Relaxed structures from a DFT study of Zn at the Σ17 (410)[001] symmetric tilt grain boundary in fcc Cu

They can include metastable forms and reference structures, such as a clean host or a free molecule. Learned potentials proposed many of the starting structures, and made any amorphous part.

A slab (Cu161Zn), relaxed in r2SCAN with the first 27 atoms held:
162
Lattice="5.3635 -7.3714 0 5.3635 7.3714 0 0 0 35.94" pbc="T T F"
Cu 3.577 -2.036 16.774
Cu 7.152 -2.036 16.774
Cu 5.364 5.335 16.774
Cu 1.789 -0.191 17.088
Cu 5.364 -0.191 17.088
Cu 8.94 -0.191 17.088
Cu 5.364 -5.777 17.466
Cu 3.577 1.594 17.466
Cu 7.152 1.594 17.466
Cu 3.577 -4.198 18.611
Cu 7.152 -4.198 18.611
Cu 1.789 -2.352 18.621
Cu 5.364 -2.352 18.621
Cu 8.94 -2.352 18.621
Cu 3.577 -0.542 18.62
Cu 7.152 -0.542 18.62
Cu 5.364 3.173 18.611
Cu 5.364 6.829 18.62
Cu 5.364 -5.769 19.77
Cu 3.577 1.602 19.77
Cu 7.152 1.602 19.77
Cu 1.789 -0.186 20.148
Cu 5.364 -0.186 20.148
Cu 8.94 -0.186 20.148
Cu 3.577 -2.028 20.471
Cu 7.152 -2.028 20.471
Cu 5.364 5.343 20.471
Cu 5.375 -6.652 6.465
Cu 3.591 0.72 6.467
Cu 7.162 0.72 6.466
Cu 1.809 2.402 6.854
Cu 5.377 2.409 6.856
Cu 8.943 2.403 6.854
Zn 5.375 -3.218 7.159
Cu 3.592 4.129 7.252
Cu 7.158 4.131 7.252
Cu 3.58 -1.509 7.617
Cu 7.173 -1.509 7.617
Cu 5.374 5.857 7.618
Cu 1.799 0.188 8.031
Cu 5.377 0.189 8.031
Cu 8.951 0.19 8.032
Cu 5.376 -5.403 8.528
Cu 3.591 1.973 8.529
Cu 7.161 1.974 8.529
Cu 3.582 -3.641 8.945
Cu 7.168 -3.642 8.944
Cu 5.375 3.729 8.947
Cu 1.797 -1.916 9.369
Cu 5.377 -1.913 9.371
Cu 8.954 -1.917 9.369
Cu 3.587 -0.198 9.809
Cu 7.164 -0.197 9.809
Cu 5.375 7.174 9.809
Cu 1.799 1.534 10.24
Cu 5.375 1.529 10.246
Cu 8.95 1.533 10.24
Cu 5.374 -4.102 10.67
Cu 3.589 3.267 10.679
Cu 7.161 3.267 10.679
Cu 3.585 -2.371 11.108
Cu 7.162 -2.371 11.108
Cu 5.375 5 11.114
Cu 1.796 -0.634 11.546
Cu 5.372 -0.636 11.55
Cu 8.95 -0.635 11.546
Cu 5.371 -6.269 11.99
Cu 3.582 1.101 11.99
Cu 7.16 1.1 11.991
Cu 3.584 -4.541 12.42
Cu 7.158 -4.541 12.419
Cu 5.371 2.829 12.423
Cu 5.369 -2.815 12.84
Cu 3.581 4.558 12.841
Cu 7.158 4.559 12.841
Cu 3.58 -1.082 13.273
Cu 7.158 -1.082 13.273
Cu 5.369 6.291 13.276
Cu 1.792 0.663 13.718
Cu 5.368 0.663 13.718
Cu 8.944 0.663 13.718
Cu 5.368 -4.96 14.172
Cu 3.579 2.412 14.171
Cu 7.157 2.412 14.172
Cu 3.58 -3.24 14.59
Cu 7.154 -3.24 14.59
Cu 5.367 4.131 14.589
Cu 1.792 -1.539 15.008
Cu 5.367 -1.538 15.006
Cu 8.942 -1.538 15.008
Cu 5.366 -7.165 15.417
Cu 3.578 0.206 15.415
Cu 7.154 0.206 15.416
Cu 1.79 2.018 15.88
Cu 5.365 2.019 15.88
Cu 8.942 2.019 15.879
Cu 5.365 -3.648 16.42
Cu 3.577 3.722 16.42
Cu 7.153 3.723 16.421
Cu 5.364 -3.642 20.821
Cu 3.577 3.729 20.821
Cu 7.152 3.73 20.82
Cu 1.79 2.024 21.356
Cu 5.365 2.024 21.356
Cu 8.94 2.025 21.355
Cu 5.365 -7.159 21.819
Cu 3.577 0.212 21.82
Cu 7.152 0.212 21.819
Cu 1.789 -1.532 22.236
Cu 5.365 -1.532 22.237
Cu 8.94 -1.533 22.236
Cu 3.577 -3.234 22.648
Cu 7.153 -3.234 22.648
Cu 5.365 4.137 22.649
Cu 5.365 -4.951 23.064
Cu 3.578 2.42 23.064
Cu 7.153 2.42 23.064
Cu 1.791 0.673 23.515
Cu 5.367 0.672 23.515
Cu 8.943 0.673 23.515
Cu 3.58 -1.073 23.968
Cu 7.156 -1.073 23.968
Cu 5.368 6.298 23.968
Cu 5.369 -2.806 24.405
Cu 3.581 4.565 24.404
Cu 7.157 4.566 24.404
Cu 3.582 -4.526 24.817
Cu 7.158 -4.526 24.817
Cu 5.37 2.844 24.817
Cu 5.37 -6.254 25.244
Cu 3.582 1.117 25.244
Cu 7.158 1.117 25.244
Cu 1.795 -0.626 25.693
Cu 5.37 -0.626 25.693
Cu 8.947 -0.626 25.693
Cu 3.583 -2.362 26.142
Cu 7.159 -2.363 26.142
Cu 5.371 5.009 26.142
Cu 5.371 -4.081 26.575
Cu 3.583 3.29 26.575
Cu 7.159 3.29 26.575
Cu 1.795 1.573 26.983
Cu 5.37 1.572 26.983
Cu 8.946 1.572 26.982
Cu 3.582 -0.179 27.399
Cu 7.158 -0.18 27.399
Cu 5.371 7.192 27.4
Cu 1.794 -1.973 27.906
Cu 5.37 -1.973 27.906
Cu 8.946 -1.973 27.906
Cu 3.583 -3.681 28.326
Cu 7.158 -3.681 28.326
Cu 5.371 3.69 28.326
Cu 5.37 -5.405 28.682
Cu 3.583 1.967 28.683
Cu 7.158 1.966 28.683
Cu 1.795 0.253 29.071
Cu 5.37 0.253 29.072
Cu 8.947 0.253 29.071
Cu 3.582 -1.434 29.46
Cu 7.158 -1.434 29.46
Cu 5.37 5.937 29.461

A slab (Cu161Zn), relaxed in r2SCAN with the first 27 atoms held:
162
Lattice="5.3635 -7.3714 0 5.3635 7.3714 0 0 0 35.94" pbc="T T F"
Cu 3.577 -2.036 16.774
Cu 7.152 -2.036 16.774
Cu 5.364 5.335 16.774
Cu 1.789 -0.191 17.088
Cu 5.364 -0.191 17.088
Cu 8.94 -0.191 17.088
Cu 5.364 -5.777 17.466
Cu 3.577 1.594 17.466
Cu 7.152 1.594 17.466
Cu 3.577 -4.198 18.611
Cu 7.152 -4.198 18.611
Cu 1.789 -2.352 18.621
Cu 5.364 -2.352 18.621
Cu 8.94 -2.352 18.621
Cu 3.577 -0.542 18.62
Cu 7.152 -0.542 18.62
Cu 5.364 3.173 18.611
Cu 5.364 6.829 18.62
Cu 5.364 -5.769 19.77
Cu 3.577 1.602 19.77
Cu 7.152 1.602 19.77
Cu 1.789 -0.186 20.148
Cu 5.364 -0.186 20.148
Cu 8.94 -0.186 20.148
Cu 3.577 -2.028 20.471
Cu 7.152 -2.028 20.471
Cu 5.364 5.343 20.471
Cu 5.374 -6.651 6.473
Cu 3.586 0.721 6.473
Cu 7.161 0.721 6.472
Cu 1.798 2.408 6.861
Cu 5.374 2.409 6.86
Cu 8.95 2.409 6.861
Cu 5.373 -3.243 7.256
Cu 3.585 4.128 7.256
Cu 7.161 4.128 7.255
Cu 3.586 -1.517 7.617
Cu 7.161 -1.517 7.617
Cu 5.374 5.854 7.617
Cu 1.798 0.188 8.032
Cu 5.373 0.188 8.032
Cu 8.949 0.188 8.032
Cu 5.373 -5.395 8.53
Cu 3.585 1.976 8.53
Cu 7.161 1.976 8.53
Cu 3.586 -3.641 8.947
Cu 7.161 -3.642 8.947
Cu 5.374 3.73 8.947
Cu 1.799 -1.917 9.367
Cu 5.375 -1.916 9.367
Cu 8.95 -1.917 9.367
Cu 3.586 -0.196 9.806
Cu 7.161 -0.196 9.806
Cu 5.374 7.176 9.806
Cu 1.798 1.533 10.245
Cu 5.373 1.533 10.245
Cu 8.949 1.533 10.245
Cu 5.374 -4.102 10.679
Cu 3.586 3.269 10.678
Cu 7.162 3.269 10.678
Cu 3.586 -2.37 11.11
Cu 7.161 -2.37 11.11
Cu 5.373 5.002 11.11
Cu 1.796 -0.636 11.544
Cu 5.372 -0.636 11.544
Cu 8.947 -0.636 11.544
Cu 5.37 -6.271 11.99
Cu 3.583 1.101 11.99
Cu 7.158 1.101 11.99
Cu 3.582 -4.54 12.421
Cu 7.158 -4.54 12.421
Cu 5.37 2.831 12.421
Cu 5.369 -2.813 12.842
Cu 3.581 4.559 12.842
Cu 7.157 4.559 12.842
Cu 3.58 -1.081 13.274
Cu 7.156 -1.081 13.274
Cu 5.368 6.29 13.274
Cu 1.792 0.662 13.716
Cu 5.367 0.662 13.716
Cu 8.943 0.662 13.716
Cu 5.367 -4.96 14.172
Cu 3.579 2.411 14.172
Cu 7.155 2.411 14.172
Cu 3.578 -3.241 14.591
Cu 7.154 -3.241 14.59
Cu 5.366 4.131 14.591
Cu 1.791 -1.539 15.008
Cu 5.366 -1.539 15.007
Cu 8.942 -1.539 15.007
Cu 5.366 -7.165 15.417
Cu 3.578 0.206 15.417
Cu 7.154 0.206 15.417
Cu 1.79 2.018 15.879
Cu 5.365 2.017 15.878
Cu 8.941 2.018 15.879
Cu 5.365 -3.649 16.421
Cu 3.577 3.723 16.42
Cu 7.153 3.723 16.42
Cu 5.365 -3.642 20.822
Cu 3.576 3.729 20.821
Cu 7.152 3.73 20.82
Cu 1.79 2.024 21.356
Cu 5.364 2.024 21.357
Cu 8.941 2.024 21.357
Cu 5.365 -7.158 21.819
Cu 3.577 0.213 21.819
Cu 7.153 0.213 21.819
Cu 1.789 -1.532 22.235
Cu 5.364 -1.532 22.235
Cu 8.941 -1.532 22.235
Cu 3.576 -3.234 22.648
Cu 7.152 -3.236 22.649
Cu 5.365 4.137 22.648
Cu 5.365 -4.953 23.064
Cu 3.577 2.418 23.065
Cu 7.153 2.419 23.059
Cu 1.79 0.672 23.515
Cu 5.365 0.67 23.516
Cu 8.942 0.67 23.517
Cu 3.579 -1.072 23.968
Cu 7.154 -1.073 23.962
Cu 5.367 6.298 23.968
Cu 5.367 -2.806 24.401
Cu 3.58 4.565 24.401
Cu 7.156 4.566 24.402
Cu 3.579 -4.528 24.813
Cu 7.156 -4.528 24.821
Cu 5.371 2.844 24.813
Cu 5.368 -6.255 25.247
Cu 3.582 1.117 25.247
Cu 7.157 1.117 25.239
Cu 1.794 -0.628 25.693
Cu 5.373 -0.63 25.694
Cu 8.943 -0.631 25.693
Cu 3.584 -2.363 26.141
Cu 7.158 -2.362 26.135
Cu 5.369 5.009 26.141
Cu 5.367 -4.079 26.572
Cu 3.586 3.292 26.572
Cu 7.158 3.292 26.574
Cu 1.794 1.57 26.985
Cu 5.373 1.573 26.978
Cu 8.943 1.573 26.978
Cu 3.584 -0.183 27.397
Cu 7.159 -0.175 27.395
Cu 5.368 7.19 27.396
Cu 1.793 -1.968 27.905
Cu 5.373 -1.966 27.914
Cu 8.943 -1.966 27.913
Cu 3.58 -3.676 28.326
Cu 5.371 3.694 28.326
Zn 7.159 -3.687 28.434
Cu 5.354 -5.415 28.683
Cu 3.597 1.955 28.683
Cu 7.158 1.969 28.683
Cu 1.794 0.257 29.072
Cu 5.371 0.26 29.071
Cu 8.947 0.261 29.072
Cu 3.581 -1.426 29.461
Cu 7.159 -1.394 29.48
Cu 5.37 5.944 29.461
